Relaxed structures: Fm-3m Al(100) on I4/m Nb4N5(001)

13 cells of Al(100) on 2 of Nb4N5(001), with [05-1] along [110]; the film is strained by −4.3% and −4.3% in the plane and +4.8% along its normal. The learned potential PET-MAD placed the film on the substrate, for up to three pairs of terminations. DFT then relaxed up to 6 Å on each side of the interface, with the rest of the substrate held and the rest of the film rigid, and the same atoms of each slab alone.

The interface (Al78N60Nb48), relaxed in r2SCAN+rVV10:
186
Lattice="6.8657 6.8657 0 -6.8657 6.8657 0 0 0 38.4" pbc="T T F"
N -3.431 3.431 7.263
N -3.431 10.297 7.263
N 0.688 2.153 7.401
N -0.681 4.706 7.4
N -4.709 6.18 7.402
N 2.157 6.18 7.402
N -2.16 7.548 7.402
N 4.706 7.548 7.402
N 0.688 9.019 7.401
N -0.681 11.572 7.4
Nb -1.376 2.652 7.592
Nb 1.38 4.209 7.595
Nb -2.656 5.482 7.596
Nb 4.21 5.482 7.596
Nb -4.21 8.245 7.591
Nb 2.656 8.245 7.591
Nb -1.376 9.518 7.592
Nb 1.38 11.075 7.595
Nb 0.677 1.942 9.582
N -1.384 2.782 9.556
N 1.382 4.081 9.559
Nb -0.676 4.92 9.578
N -2.781 5.483 9.558
N 4.085 5.483 9.558
Nb -4.92 6.186 9.581
Nb 1.946 6.186 9.581
N -6.864 6.863 9.611
N 0.001 6.863 9.611
Nb -1.946 7.544 9.585
Nb 4.92 7.544 9.585
N -4.084 8.248 9.557
N 2.782 8.248 9.557
Nb 0.677 8.808 9.582
N -1.384 9.647 9.556
N 1.382 10.947 9.559
Nb -0.676 11.785 9.578
N 0.649 2.121 11.726
Nb -1.478 2.711 11.71
N -3.431 3.43 11.727
Nb 1.478 4.153 11.713
N -0.651 4.746 11.724
Nb -2.715 5.386 11.712
Nb 4.15 5.386 11.712
N -4.752 6.22 11.726
N 2.114 6.22 11.726
N -2.116 7.51 11.726
N 4.749 7.51 11.726
Nb -4.152 8.34 11.711
Nb 2.713 8.34 11.711
N 0.649 8.987 11.726
Nb -1.478 9.576 11.71
N -3.431 10.296 11.727
Nb 1.478 11.019 11.713
N -0.651 11.612 11.724
N -1.317 2.785 13.832
N 1.322 4.077 13.83
N -2.789 5.54 13.83
N 4.069 5.538 13.828
N -4.084 8.188 13.831
N 2.781 8.19 13.822
N -1.314 9.648 13.836
N 1.322 10.943 13.829
N -0.001 0.001 13.872
Nb 0.71 1.952 13.88
Nb -0.708 4.925 13.877
Nb -4.916 6.145 13.881
Nb 1.949 6.141 13.894
N 0.005 6.869 13.879
Nb -1.949 7.569 13.887
Nb 4.91 7.572 13.905
Nb 0.71 8.822 13.894
Nb -0.712 11.786 13.886
N 0.63 2.106 15.97
Nb -1.5 2.719 16.003
N 3.429 3.442 15.987
Nb 1.471 4.159 16.003
N -0.634 4.752 15.972
Nb -2.715 5.363 15.996
Nb 4.159 5.375 15.988
N -4.757 6.235 15.979
N 2.119 6.227 16.031
N -2.103 7.495 15.984
N 4.759 7.494 16.007
Nb 2.716 8.329 15.974
Nb -4.133 8.357 15.995
N 0.637 8.969 16.02
Nb -1.489 9.591 16.017
N 3.42 10.288 15.982
Nb 1.479 11.014 16.005
N -0.63 11.627 15.979
Nb 0.773 1.902 18.037
Nb -4.907 6.156 18.037
Nb -2.001 7.64 18.049
N -1.315 2.76 18.144
N 1.32 4.057 18.125
Nb -0.752 4.879 18.072
N -2.808 5.528 18.136
N 4.076 5.54 18.112
N -0.04 6.884 18.085
N 6.769 6.898 18.1
Nb 4.69 7.682 18.084
N -4.029 8.244 18.14
Nb 0.809 8.798 18.109
N 1.335 10.934 18.14
Nb -0.691 11.794 18.056
Nb 1.943 6.138 18.168
N 2.77 8.214 18.181
N -1.308 9.651 18.155
Al 1.31 4.017 20.047
Al 4.051 5.173 19.973
Al -2.77 5.399 20.049
Al -4.175 8.243 20.027
Al -1.133 2.839 20.079
Al -0.248 6.653 20.149
Al -6.787 6.821 20.149
Al -1.365 9.781 20.067
Al 1.321 11.178 20.061
Al 2.054 6.38 21.215
Al 4.564 7.472 21.182
Al 0.896 8.887 21.213
Al 3.431 9.97 21.273
Al -2.178 7.696 21.69
Al 3.276 3.284 21.838
Al -4.601 6.321 21.939
Al 0.864 1.88 22.005
Al 0.721 4.58 22.869
Al -2.138 4.995 22.896
Al -0.929 10.151 22.927
Al -0.492 13.061 22.884
Al -1.478 2.225 23.134
Al 3.66 5.534 23.148
Al 0.028 7.278 23.135
Al 1.777 10.871 23.128
Al 2.721 8.167 23.203
Al -3.917 8.236 23.801
Al 0.495 0.922 24.898
Al 2.272 3.686 24.985
Al -3.749 5.825 24.979
Al 1.748 6.43 25.119
Al 4.523 7.211 25.115
Al -1.647 8.633 25.105
Al 1.026 9.164 25.131
Al 3.718 9.942 25.109
Al -0.416 3.446 25.22
Al -1.012 6.027 25.224
Al -2.022 11.328 25.241
Al 0.561 11.916 25.231
Al -1.506 1.839 27.275
Al 1.135 2.367 27.275
Al -2.034 4.48 27.275
Al 0.607 5.008 27.275
Al 3.247 5.536 27.275
Al 5.888 6.064 27.275
Al -5.203 6.592 27.275
Al -2.562 7.121 27.275
Al 0.078 7.649 27.275
Al 2.719 8.177 27.275
Al -3.09 9.761 27.275
Al -0.45 10.289 27.275
Al 2.191 10.817 27.275
Al 0.075 0.781 29.368
Al -0.453 3.421 29.368
Al 2.188 3.949 29.368
Al -3.622 5.534 29.368
Al -0.981 6.062 29.368
Al 1.66 6.59 29.368
Al 4.3 7.118 29.368
Al -4.15 8.175 29.368
Al -1.509 8.703 29.368
Al 1.132 9.231 29.368
Al 3.772 9.759 29.368
Al -2.037 11.343 29.368
Al 0.604 11.871 29.368
Al -1.508 1.837 31.462
Al 1.133 2.365 31.462
Al -2.036 4.477 31.462
Al 0.604 5.005 31.462
Al 3.245 5.534 31.462
Al 5.886 6.062 31.462
Al -5.205 6.59 31.462
Al -2.564 7.118 31.462
Al 0.076 7.646 31.462
Al 2.717 8.174 31.462
Al -3.092 9.758 31.462
Al -0.452 10.287 31.462
Al 2.189 10.815 31.462

The strained slab of Fm-3m Al(100) alone (Al78), relaxed in r2SCAN+rVV10:
78
Lattice="6.8657 6.8657 0 -6.8657 6.8657 0 0 0 24" pbc="T T F"
Al 0.054 0.841 6.707
Al -0.475 3.482 6.707
Al 2.166 4.01 6.707
Al -3.643 5.595 6.708
Al -1.002 6.122 6.708
Al 1.638 6.651 6.708
Al 4.279 7.179 6.707
Al -4.171 8.235 6.707
Al -1.531 8.763 6.708
Al 1.11 9.291 6.708
Al 3.75 9.82 6.708
Al -2.059 11.404 6.708
Al 0.582 11.932 6.708
Al -1.53 1.898 8.809
Al 1.11 2.426 8.809
Al -2.059 4.538 8.809
Al 0.582 5.066 8.809
Al 3.223 5.594 8.809
Al 5.863 6.123 8.809
Al -5.227 6.651 8.809
Al -2.587 7.179 8.809
Al 0.054 7.707 8.809
Al 2.695 8.235 8.809
Al -3.115 9.819 8.809
Al -0.474 10.348 8.809
Al 2.166 10.876 8.809
Al 0.054 0.841 10.93
Al -0.474 3.482 10.93
Al 2.167 4.01 10.93
Al -3.643 5.594 10.93
Al -1.002 6.123 10.93
Al 1.639 6.651 10.93
Al 4.279 7.179 10.93
Al -4.171 8.235 10.93
Al -1.53 8.763 10.93
Al 1.111 9.291 10.931
Al 3.751 9.819 10.93
Al -2.058 11.404 10.93
Al 0.582 11.932 10.93
Al -1.529 1.898 13.036
Al 1.111 2.426 13.036
Al -2.058 4.538 13.036
Al 0.583 5.067 13.036
Al 3.224 5.595 13.036
Al 5.864 6.123 13.036
Al -5.226 6.651 13.036
Al -2.586 7.179 13.036
Al 0.055 7.707 13.036
Al 2.696 8.235 13.036
Al -3.114 9.82 13.036
Al -0.473 10.348 13.036
Al 2.168 10.876 13.036
Al 0.052 0.839 15.129
Al -0.476 3.48 15.129
Al 2.165 4.008 15.129
Al -3.645 5.592 15.129
Al -1.004 6.121 15.129
Al 1.636 6.649 15.129
Al 4.277 7.177 15.129
Al -4.173 8.233 15.129
Al -1.532 8.761 15.129
Al 1.108 9.289 15.129
Al 3.749 9.818 15.129
Al -2.061 11.402 15.129
Al 0.58 11.93 15.129
Al -1.531 1.895 17.223
Al 1.109 2.423 17.223
Al -2.06 4.536 17.223
Al 0.581 5.064 17.223
Al 3.222 5.592 17.223
Al 5.862 6.12 17.223
Al -5.228 6.648 17.223
Al -2.588 7.176 17.223
Al 0.053 7.705 17.223
Al 2.694 8.233 17.223
Al -3.116 9.817 17.223
Al -0.475 10.345 17.223
Al 2.165 10.873 17.223
